BaAu2F12 (P-4m2)

This crystal was built from SrAu2F12 (P-4m2; itself a constructed crystal) by replacing Sr by Ba.

Structure relaxed by HSE06+D3 in the program VASP. Relaxed separately: r2SCAN+D3(BJ) (VASP) and the machine-learned potential PET-MAD-S 1.6+D3(BJ).

Computing times, on virtual CPUs of a shared Intel Xeon server
Method | k-points | One run
HSE06+D3 (VASP) | 3×3×3 | 11 min on 16 CPUs
r2SCAN+D3(BJ) (VASP) | 5×5×4 | 4.3 min on 4 CPUs
rSCAN (VASP) | 5×5×4 | 9.8 min on 2 CPUs
N12-SX (VASP) | 3×3×2 | 4.1 min on 16 CPUs
PET-MAD-S 1.6+D3(BJ) | n/a | under 1 s on 1 CPU
One run is the wall time to compute the 15-atom cell from scratch, at fixed geometry with those k-points, plus any analysis of its bands, orbitals and charges, which differs between methods. Semilocal runs correct the energies, forces and stresses of HSE06+D3 (VASP) for a coarse k-mesh, and a single run's time leaves them out.

HSE06+D3 (VASP): In tests on layered crystals, this functional mostly had a layer's own lattice within 1%, but put the layers 2 to 3% too far apart. The HSE06+D3 k-mesh is coarse, which can put its gap about 0.05 eV off.

The crystal is tetragonal (P-4m2). Its primitive cell in extended XYZ format, in Å:
15
Lattice="6.2955 0 0 0 6.2955 0 0 0 6.7307" pbc="T T T"
F 0 3.148 3.718
F 3.148 0 3.013
F 0 3.148 6.646
F 3.148 0 0.084
F 1.284 1.741 1.777
F 1.741 5.011 4.953
F 5.011 4.555 1.777
F 4.555 1.284 4.953
F 5.011 1.741 1.777
F 4.555 5.011 4.953
F 1.284 4.555 1.777
F 1.741 1.284 4.953
Ba 0 0 0
Au 0 3.148 1.835
Au 3.148 0 4.896

Method | Band gap (eV) | Formation energy (eV/atom) | Volume per atom (Å³) | Bulk modulus (GPa)
HSE06+D3 | 4.12 | n/a | 17.78 | n/a
r2SCAN+D3(BJ) | 2.19 | −1.684 | 16.86 | n/a
PET-MAD-S 1.6+D3(BJ) | n/a | −1.705 | 16.92 | 18

In HSE06+D3 the gap is direct. The Bethe-Salpeter method HSE06+BSE in the program VASP has no result, as its attraction between an electron and a hole came out nearly as large as the gap, or larger.

At 0 K, PET-MAD-S 1.6+D3(BJ) finds no imaginary vibration at the zone centre.